Relaxed structures from a DFT study of the reaction SiH4 → SiH3* + H* (dissociative adsorption) on bare Cu(111)

They can include metastable forms and reference structures, such as a clean host or a free molecule. Learned potentials proposed many of the starting structures, and made any amorphous part.

A slab (Cu64H4Si), relaxed in r2SCAN+rVV10 with the first 32 atoms held:
69
Lattice="10.07 0 0 -5.035 8.7209 0 0 0 25" pbc="T T F"
Cu 0 1.454 6
Cu 2.518 1.454 6
Cu 5.035 1.454 6
Cu 7.553 1.454 6
Cu -1.259 3.634 6
Cu 1.259 3.634 6
Cu 3.776 3.634 6
Cu 6.294 3.634 6
Cu -2.517 5.814 6
Cu 0 5.814 6
Cu 2.517 5.814 6
Cu 5.035 5.814 6
Cu -3.776 7.994 6
Cu -1.259 7.994 6
Cu 1.259 7.994 6
Cu 3.776 7.994 6
Cu 1.259 0.727 8.056
Cu 3.776 0.727 8.056
Cu 6.294 0.727 8.056
Cu 8.811 0.727 8.056
Cu 0 2.907 8.056
Cu 2.517 2.907 8.056
Cu 5.035 2.907 8.056
Cu 7.552 2.907 8.056
Cu -1.259 5.087 8.056
Cu 1.259 5.087 8.056
Cu 3.776 5.087 8.056
Cu 6.294 5.087 8.056
Cu -2.518 7.267 8.056
Cu 0 7.267 8.056
Cu 2.518 7.267 8.056
Cu 5.035 7.267 8.056
Cu 2.509 0.004 10.097
Cu 5.031 0.004 10.094
Cu 7.544 0.014 10.112
Cu 10.057 0.003 10.102
Cu 1.251 2.186 10.091
Cu 3.771 2.189 10.095
Cu 6.297 2.191 10.141
Cu 8.794 2.177 10.111
Cu -0.009 4.365 10.088
Cu 2.508 4.367 10.088
Cu 5.035 4.359 10.112
Cu 7.533 4.36 10.112
Cu -1.265 6.544 10.091
Cu 1.252 6.543 10.088
Cu 3.766 6.543 10.093
Cu 6.282 6.541 10.102
Cu 4.992 1.44 12.118
Cu 0.021 1.452 12.12
Cu 2.505 1.457 12.132
Cu 1.245 3.639 12.128
Cu 3.731 3.639 12.119
Cu -1.244 3.654 12.116
Cu -2.518 5.848 12.12
Cu -0.012 5.817 12.129
Cu 2.501 5.817 12.125
Cu 5.017 5.831 12.135
Cu -3.783 8.001 12.135
Cu -1.272 7.999 12.133
Cu 1.233 7.971 12.118
Cu 3.774 7.987 12.134
Cu 7.557 1.434 12.217
Cu 6.265 3.663 12.215
H 7.732 1.123 13.789
H 6.057 3.967 13.781
Si 6.89 2.54 14.18
H 5.836 1.923 15.028
H 7.921 3.151 15.058

A slab (Cu64H4Si), relaxed in r2SCAN+rVV10 with the first 32 atoms held:
69
Lattice="10.07 0 0 -5.035 8.7209 0 0 0 25" pbc="T T F"
Cu 0 1.454 6
Cu 2.518 1.454 6
Cu 5.035 1.454 6
Cu 7.553 1.454 6
Cu -1.259 3.634 6
Cu 1.259 3.634 6
Cu 3.776 3.634 6
Cu 6.294 3.634 6
Cu -2.517 5.814 6
Cu 0 5.814 6
Cu 2.517 5.814 6
Cu 5.035 5.814 6
Cu -3.776 7.994 6
Cu -1.259 7.994 6
Cu 1.259 7.994 6
Cu 3.776 7.994 6
Cu 1.259 0.727 8.056
Cu 3.776 0.727 8.056
Cu 6.294 0.727 8.056
Cu 8.811 0.727 8.056
Cu 0 2.907 8.056
Cu 2.517 2.907 8.056
Cu 5.035 2.907 8.056
Cu 7.552 2.907 8.056
Cu -1.259 5.087 8.056
Cu 1.259 5.087 8.056
Cu 3.776 5.087 8.056
Cu 6.294 5.087 8.056
Cu -2.518 7.267 8.056
Cu 0 7.267 8.056
Cu 2.518 7.267 8.056
Cu 5.035 7.267 8.056
Cu 2.513 0.003 10.094
Cu 5.028 0.013 10.111
Cu 7.544 0.002 10.095
Cu 10.062 0.005 10.098
Cu 1.254 2.192 10.096
Cu 3.778 2.187 10.13
Cu 6.277 2.187 10.13
Cu 8.802 2.191 10.096
Cu -0.006 4.367 10.09
Cu 2.517 4.361 10.107
Cu 5.028 4.353 10.135
Cu 7.537 4.361 10.107
Cu -1.262 6.544 10.084
Cu 1.249 6.543 10.084
Cu 3.768 6.541 10.097
Cu 6.288 6.541 10.097
Cu 2.468 1.434 12.112
Cu 7.584 1.433 12.113
Cu -0.008 1.457 12.136
Cu -1.248 3.641 12.131
Cu 1.234 3.642 12.132
Cu -2.511 5.848 12.12
Cu -0.008 5.822 12.126
Cu 2.495 5.849 12.122
Cu 5.027 5.86 12.125
Cu -3.789 8 12.138
Cu -1.278 7.983 12.123
Cu 1.262 7.982 12.125
Cu 3.772 8 12.138
Cu 5.026 1.387 12.207
Cu 3.725 3.679 12.195
Cu 6.328 3.675 12.197
H 3.413 3.467 13.774
H 6.646 3.453 13.771
H 5.012 1.493 14.005
Si 5.024 3.054 14.011
H 5.032 3.421 15.448

A slab (Cu64H4Si), relaxed in r2SCAN+rVV10 with the first 32 atoms held:
69
Lattice="10.07 0 0 -5.035 8.7209 0 0 0 25" pbc="T T F"
Cu 0 1.454 6
Cu 2.518 1.454 6
Cu 5.035 1.454 6
Cu 7.553 1.454 6
Cu -1.259 3.634 6
Cu 1.259 3.634 6
Cu 3.776 3.634 6
Cu 6.294 3.634 6
Cu -2.517 5.814 6
Cu 0 5.814 6
Cu 2.517 5.814 6
Cu 5.035 5.814 6
Cu -3.776 7.994 6
Cu -1.259 7.994 6
Cu 1.259 7.994 6
Cu 3.776 7.994 6
Cu 1.259 0.727 8.056
Cu 3.776 0.727 8.056
Cu 6.294 0.727 8.056
Cu 8.811 0.727 8.056
Cu 0 2.907 8.056
Cu 2.517 2.907 8.056
Cu 5.035 2.907 8.056
Cu 7.552 2.907 8.056
Cu -1.259 5.087 8.056
Cu 1.259 5.087 8.056
Cu 3.776 5.087 8.056
Cu 6.294 5.087 8.056
Cu -2.518 7.267 8.056
Cu 0 7.267 8.056
Cu 2.518 7.267 8.056
Cu 5.035 7.267 8.056
Cu 2.51 0.005 10.099
Cu 5.027 0.003 10.096
Cu 7.545 0.014 10.117
Cu 10.062 0.003 10.096
Cu 1.253 2.187 10.093
Cu 3.767 2.187 10.094
Cu 6.294 2.181 10.119
Cu 8.795 2.182 10.121
Cu -0.007 4.365 10.098
Cu 2.51 4.367 10.094
Cu 5.024 4.366 10.094
Cu 7.545 4.364 10.103
Cu -1.266 6.545 10.098
Cu 1.252 6.544 10.094
Cu 3.767 6.544 10.093
Cu 6.285 6.545 10.098
Cu 0.013 1.452 12.116
Cu 2.509 1.46 12.137
Cu 5.005 1.454 12.119
Cu 1.254 3.64 12.129
Cu 3.763 3.641 12.131
Cu -1.26 3.656 12.139
Cu 6.272 3.656 12.126
Cu -2.528 5.827 12.133
Cu -0.008 5.822 12.135
Cu 2.508 5.818 12.132
Cu 5.023 5.821 12.134
Cu -3.783 7.997 12.137
Cu -1.271 7.998 12.137
Cu 1.24 7.988 12.126
Cu 3.776 7.987 12.126
Cu 7.541 1.453 12.213
H 7.548 1.264 14.023
H -1.321 3.325 14.661
H 6.313 3.218 14.863
Si 7.581 2.46 14.971
H 7.728 1.867 16.327

A slab (Cu64H4Si), relaxed in r2SCAN+rVV10 with the first 32 atoms held:
69
Lattice="10.07 0 0 -5.035 8.7209 0 0 0 25" pbc="T T F"
Cu 0 1.454 6
Cu 2.518 1.454 6
Cu 5.035 1.454 6
Cu 7.552 1.454 6
Cu -1.259 3.634 6
Cu 1.259 3.634 6
Cu 3.776 3.634 6
Cu 6.294 3.634 6
Cu -2.518 5.814 6
Cu 0 5.814 6
Cu 2.518 5.814 6
Cu 5.035 5.814 6
Cu -3.776 7.994 6
Cu -1.259 7.994 6
Cu 1.259 7.994 6
Cu 3.776 7.994 6
Cu 1.259 0.727 8.056
Cu 3.776 0.727 8.056
Cu 6.294 0.727 8.056
Cu 8.811 0.727 8.056
Cu 0 2.907 8.056
Cu 2.518 2.907 8.056
Cu 5.035 2.907 8.056
Cu 7.552 2.907 8.056
Cu -1.259 5.087 8.056
Cu 1.259 5.087 8.056
Cu 3.776 5.087 8.056
Cu 6.294 5.087 8.056
Cu -2.518 7.267 8.056
Cu 0 7.267 8.056
Cu 2.518 7.267 8.056
Cu 5.035 7.267 8.056
Cu 2.514 0.001 10.093
Cu 5.032 0.002 10.085
Cu 7.542 0.001 10.085
Cu 10.059 0.001 10.094
Cu 1.251 2.185 10.097
Cu 3.773 2.182 10.093
Cu 6.287 2.194 10.109
Cu 8.799 2.182 10.092
Cu -0.008 4.369 10.092
Cu 2.511 4.37 10.094
Cu 5.038 4.37 10.133
Cu 7.536 4.37 10.133
Cu -1.274 6.539 10.109
Cu 1.252 6.549 10.085
Cu 3.778 6.54 10.111
Cu 6.287 6.533 10.134
Cu 5.014 1.44 12.121
Cu 7.555 1.44 12.122
Cu -0.007 1.46 12.136
Cu 2.506 1.46 12.135
Cu -1.224 3.614 12.107
Cu 1.25 3.637 12.136
Cu 3.723 3.615 12.106
Cu 0.013 5.819 12.123
Cu 2.487 5.819 12.125
Cu -3.786 8.049 12.107
Cu -1.258 8.018 12.121
Cu 1.25 7.999 12.123
Cu 3.756 8.018 12.124
Cu 6.285 3.585 12.202
Cu -2.48 5.846 12.204
Cu 4.979 5.846 12.203
H 6.295 3.499 13.876
H -2.406 5.875 13.881
H 4.893 5.892 13.868
Si 6.278 5.092 14.054
H 6.26 5.095 15.543

A slab (Cu64H4Si), relaxed in r2SCAN+rVV10 with the first 32 atoms held:
69
Lattice="10.07 0 0 -5.035 8.7209 0 0 0 25" pbc="T T F"
Cu 0 1.454 6
Cu 2.518 1.454 6
Cu 5.035 1.454 6
Cu 7.553 1.454 6
Cu -1.259 3.634 6
Cu 1.259 3.634 6
Cu 3.776 3.634 6
Cu 6.294 3.634 6
Cu -2.517 5.814 6
Cu 0 5.814 6
Cu 2.517 5.814 6
Cu 5.035 5.814 6
Cu -3.776 7.994 6
Cu -1.259 7.994 6
Cu 1.259 7.994 6
Cu 3.776 7.994 6
Cu 1.259 0.727 8.056
Cu 3.776 0.727 8.056
Cu 6.294 0.727 8.056
Cu 8.811 0.727 8.056
Cu 0 2.907 8.056
Cu 2.517 2.907 8.056
Cu 5.035 2.907 8.056
Cu 7.552 2.907 8.056
Cu -1.259 5.087 8.056
Cu 1.259 5.087 8.056
Cu 3.776 5.087 8.056
Cu 6.294 5.087 8.056
Cu -2.518 7.267 8.056
Cu 0 7.267 8.056
Cu 2.518 7.267 8.056
Cu 5.035 7.267 8.056
Cu 5.032 0.004 10.086
Cu 7.548 0.022 10.115
Cu 1.251 2.188 10.097
Cu 3.769 2.183 10.09
Cu 6.285 2.189 10.089
Cu 8.802 2.18 10.074
Cu -0.022 4.355 10.117
Cu 2.517 4.371 10.095
Cu 5.042 4.355 10.108
Cu 7.54 4.374 10.11
Cu -1.277 6.536 10.119
Cu 1.252 6.547 10.085
Cu 3.772 6.538 10.084
Cu -3.773 6.551 10.134
Cu -2.541 8.717 10.124
Cu 5.032 8.713 10.114
Cu -0.006 1.478 12.105
Cu 2.513 1.486 12.128
Cu 5.011 1.455 12.119
Cu 1.255 3.644 12.132
Cu 3.758 3.633 12.127
Cu 0.018 5.815 12.124
Cu 2.498 5.818 12.128
Cu 4.986 5.797 12.132
Cu -1.235 8.02 12.11
Cu 1.25 8 12.129
Cu 3.74 7.998 12.127
Cu 7.54 1.457 12.178
Cu -1.252 3.617 12.165
Cu 6.272 3.621 12.19
Cu -2.472 5.805 12.206
Cu -3.801 8.067 12.225
H 7.55 2.905 13.106
H -2.448 5.949 14
Si 6.134 6.451 13.98
H -3.665 8.002 14.004
H 5.645 6.167 15.352

A slab (Cu64H4Si), relaxed in r2SCAN+rVV10 with the first 32 atoms held:
69
Lattice="10.07 0 0 -5.035 8.7209 0 0 0 25" pbc="T T F"
Cu 0 1.454 6
Cu 2.518 1.454 6
Cu 5.035 1.454 6
Cu 7.553 1.454 6
Cu -1.259 3.634 6
Cu 1.259 3.634 6
Cu 3.776 3.634 6
Cu 6.294 3.634 6
Cu -2.517 5.814 6
Cu 0 5.814 6
Cu 2.517 5.814 6
Cu 5.035 5.814 6
Cu -3.776 7.994 6
Cu -1.259 7.994 6
Cu 1.259 7.994 6
Cu 3.776 7.994 6
Cu 1.259 0.727 8.056
Cu 3.776 0.727 8.056
Cu 6.294 0.727 8.056
Cu 8.811 0.727 8.056
Cu 0 2.907 8.056
Cu 2.517 2.907 8.056
Cu 5.035 2.907 8.056
Cu 7.552 2.907 8.056
Cu -1.259 5.087 8.056
Cu 1.259 5.087 8.056
Cu 3.776 5.087 8.056
Cu 6.294 5.087 8.056
Cu -2.518 7.267 8.056
Cu 0 7.267 8.056
Cu 2.518 7.267 8.056
Cu 5.035 7.267 8.056
Cu 2.512 0.002 10.088
Cu 5.026 0.012 10.096
Cu 7.544 0.013 10.115
Cu 1.255 2.182 10.087
Cu 3.781 2.194 10.131
Cu 6.285 2.189 10.077
Cu 8.795 2.183 10.11
Cu 5.028 4.349 10.118
Cu -0.009 4.368 10.089
Cu 2.525 4.374 10.14
Cu 7.532 4.362 10.112
Cu -1.266 6.547 10.083
Cu 1.265 6.539 10.115
Cu 3.762 6.539 10.1
Cu 6.282 6.542 10.093
Cu 5.03 8.716 10.096
Cu 2.5 1.436 12.118
Cu -0.009 1.456 12.129
Cu 1.217 3.62 12.103
Cu -1.251 3.65 12.133
Cu -2.515 5.824 12.127
Cu -0.031 5.824 12.122
Cu 5.07 5.838 12.131
Cu -3.777 8.006 12.128
Cu -1.271 8 12.124
Cu 1.235 8.005 12.121
Cu 3.78 8.025 12.124
Cu 5.051 1.436 12.17
Cu 7.549 1.465 12.187
Cu 3.759 3.583 12.216
Cu 6.313 3.63 12.191
Cu 2.463 5.872 12.22
H 6.297 2.174 13.129
H 3.61 3.635 13.999
Si 3.92 5.177 13.98
H 2.441 5.721 13.998
H 4.407 5.454 15.354

A slab (Cu64H4Si), relaxed in r2SCAN+rVV10 with the first 32 atoms held:
69
Lattice="10.07 0 0 -5.035 8.7209 0 0 0 25" pbc="T T F"
Cu 0 1.454 6
Cu 2.518 1.454 6
Cu 5.035 1.454 6
Cu 7.553 1.454 6
Cu -1.259 3.634 6
Cu 1.259 3.634 6
Cu 3.776 3.634 6
Cu 6.294 3.634 6
Cu -2.517 5.814 6
Cu 0 5.814 6
Cu 2.517 5.814 6
Cu 5.035 5.814 6
Cu -3.776 7.994 6
Cu -1.259 7.994 6
Cu 1.259 7.994 6
Cu 3.776 7.994 6
Cu 1.259 0.727 8.056
Cu 3.776 0.727 8.056
Cu 6.294 0.727 8.056
Cu 8.811 0.727 8.056
Cu 0 2.907 8.056
Cu 2.517 2.907 8.056
Cu 5.035 2.907 8.056
Cu 7.552 2.907 8.056
Cu -1.259 5.087 8.056
Cu 1.259 5.087 8.056
Cu 3.776 5.087 8.056
Cu 6.294 5.087 8.056
Cu -2.518 7.267 8.056
Cu 0 7.267 8.056
Cu 2.518 7.267 8.056
Cu 5.035 7.267 8.056
Cu 5.031 0.003 10.09
Cu 7.544 0.022 10.111
Cu 1.253 2.189 10.098
Cu 3.77 2.183 10.09
Cu 6.285 2.189 10.095
Cu 8.804 2.18 10.079
Cu -0.023 4.356 10.116
Cu 2.515 4.368 10.093
Cu 5.048 4.354 10.116
Cu 7.54 4.367 10.094
Cu -1.277 6.538 10.111
Cu 1.253 6.544 10.088
Cu 3.78 6.534 10.099
Cu -3.784 6.56 10.101
Cu -2.539 8.717 10.128
Cu 5.037 8.715 10.122
Cu -0.001 1.477 12.107
Cu 2.517 1.486 12.127
Cu 5.011 1.451 12.121
Cu 1.252 3.65 12.13
Cu 3.766 3.638 12.125
Cu -0.01 5.818 12.125
Cu 2.505 5.818 12.124
Cu -1.241 8.003 12.121
Cu 1.25 7.996 12.129
Cu 3.742 8 12.113
Cu 7.543 1.457 12.178
Cu -1.264 3.634 12.17
Cu 6.286 3.623 12.209
Cu -2.54 5.818 12.151
Cu 5.035 5.798 12.153
Cu -3.784 8.046 12.249
H 7.559 2.899 13.117
H -3.763 8.106 14.029
Si 6.153 6.541 14.11
H -2.708 6.127 14.877
H 4.988 6.376 15.023

A slab (Cu64H4Si), relaxed in r2SCAN+rVV10 with the first 32 atoms held:
69
Lattice="10.07 0 0 -5.035 8.7209 0 0 0 25" pbc="T T F"
Cu 0 1.454 6
Cu 2.518 1.454 6
Cu 5.035 1.454 6
Cu 7.552 1.454 6
Cu -1.259 3.634 6
Cu 1.259 3.634 6
Cu 3.776 3.634 6
Cu 6.294 3.634 6
Cu -2.518 5.814 6
Cu 0 5.814 6
Cu 2.518 5.814 6
Cu 5.035 5.814 6
Cu -3.776 7.994 6
Cu -1.259 7.994 6
Cu 1.259 7.994 6
Cu 3.776 7.994 6
Cu 1.259 0.727 8.056
Cu 3.776 0.727 8.056
Cu 6.294 0.727 8.056
Cu 8.811 0.727 8.056
Cu 0 2.907 8.056
Cu 2.518 2.907 8.056
Cu 5.035 2.907 8.056
Cu 7.552 2.907 8.056
Cu -1.259 5.087 8.056
Cu 1.259 5.087 8.056
Cu 3.776 5.087 8.056
Cu 6.294 5.087 8.056
Cu -2.518 7.267 8.056
Cu 0 7.267 8.056
Cu 2.518 7.267 8.056
Cu 5.035 7.267 8.056
Cu 2.512 0.006 10.097
Cu 5.031 0.004 10.096
Cu 7.543 0.003 10.091
Cu 10.06 0.007 10.097
Cu 1.252 2.188 10.094
Cu 3.787 2.173 10.119
Cu 6.285 2.203 10.119
Cu 8.786 2.174 10.116
Cu -0.005 4.366 10.091
Cu 2.507 4.366 10.09
Cu 5.026 4.363 10.093
Cu 7.548 4.363 10.092
Cu -1.282 6.534 10.118
Cu 3.785 6.534 10.119
Cu 6.287 6.546 10.095
Cu 1.252 6.567 10.112
Cu -0.005 1.46 12.127
Cu 2.503 1.46 12.129
Cu -1.249 3.636 12.116
Cu 1.249 3.641 12.132
Cu 3.747 3.637 12.116
Cu -0.01 5.819 12.122
Cu 2.51 5.818 12.121
Cu -3.785 8.018 12.125
Cu -1.279 7.994 12.119
Cu 3.779 7.994 12.118
Cu 5.029 1.459 12.194
Cu 7.537 1.453 12.185
Cu 6.286 3.654 12.176
Cu -2.528 5.819 12.188
Cu 5.028 5.82 12.188
Cu 1.253 8.008 12.19
H 6.284 5.097 13.127
Si 6.295 0.748 14.204
H 5.076 1.434 14.739
H 7.469 1.442 14.815
H 1.243 8.087 14.777
